Relaxed structures from a DFT study of perovskite SrTiO3 with 1 Hf for Ti in 4 formula units; (111) film at -2% biaxial strain

They can include metastable forms, forms that only their symmetry keeps from distorting, and reference structures, such as a clean host or a free molecule. Many lattices were held, and may come from another functional. Learned potentials proposed many of the starting structures, and made any amorphous part.

A crystal, started in the perovskite structure (1 Hf, 12 O, 4 Sr and 3 Ti atoms), relaxed in PBEsol while clamped as a (111) film:
20
Lattice="3.9154 3.9417 0.1357 3.8629 -3.8629 0 -0.0526 -0.0789 -7.8614" pbc="T T T"
O 3.882 -2.327 -6.092
Ti 5.769 -1.936 -5.967
O 2.259 0.034 -5.872
O 5.403 -0.045 -5.874
Hf 5.788 1.965 -5.819
O 3.784 2.304 -5.648
Sr 3.848 -3.85 -3.928
O 2.096 -1.96 -3.918
O 5.604 -1.904 -3.884
Sr 3.825 0.034 -3.877
O 3.879 1.898 -2.087
Ti 5.768 -1.892 -2.024
O 1.831 0.02 -1.993
O 5.905 0.057 -1.894
Ti 5.801 2.005 -1.891
O 3.855 -1.821 -1.798
Sr 3.876 0.05 -0.069
Sr 7.734 0.068 -0.015
O 2.13 1.99 0.017
O 5.64 2.037 0.019

A crystal, started in the perovskite structure (1 Hf, 12 O, 4 Sr and 3 Ti atoms), relaxed in r2SCAN+rVV10 while clamped as a (111) film:
20
Lattice="3.9224 3.9413 0.136 3.8667 -3.8667 0 -0.0557 -0.0746 -7.8694" pbc="T T T"
O 3.882 -2.314 -6.07
Ti 5.773 -1.937 -5.962
O 2.248 0.036 -5.871
O 5.419 -0.042 -5.892
Hf 5.795 1.967 -5.825
O 3.789 2.302 -5.691
Sr 3.85 -3.859 -3.934
O 2.056 -1.971 -3.924
O 5.641 -1.894 -3.89
Sr 3.836 0.032 -3.876
O 3.881 1.904 -2.06
Ti 5.783 -1.897 -2.018
O 1.835 0.021 -2.006
O 5.902 0.056 -1.889
Ti 5.815 2.002 -1.891
O 3.856 -1.828 -1.835
Sr 3.88 0.044 -0.068
Sr 7.747 0.067 -0.008
O 2.099 1.978 0.014
O 5.682 2.046 0.019

A crystal, started in the perovskite structure (1 Hf, 12 O, 4 Sr and 3 Ti atoms), relaxed in LDA while clamped as a (111) film:
20
Lattice="3.8787 3.9112 0.1387 3.8248 -3.8248 0 -0.0538 -0.0863 -7.7883" pbc="T T T"
O 3.844 -2.328 -6.046
Ti 5.711 -1.918 -5.885
O 2.257 0.031 -5.822
O 5.329 -0.045 -5.822
Hf 5.733 1.949 -5.761
O 3.743 2.304 -5.59
Sr 3.817 -3.811 -3.883
O 2.079 -1.943 -3.883
O 5.537 -1.893 -3.857
Sr 3.794 0.034 -3.831
O 3.836 1.877 -2.078
Ti 1.883 -1.913 -2.006
Ti 5.73 -1.867 -1.984
O 1.802 0.018 -1.974
O 5.846 0.059 -1.882
O 3.81 -1.801 -1.777
Sr 3.845 0.055 -0.065
Sr 7.659 0.072 -0.009
O 2.111 1.976 0.01
O 5.565 2.017 0.02
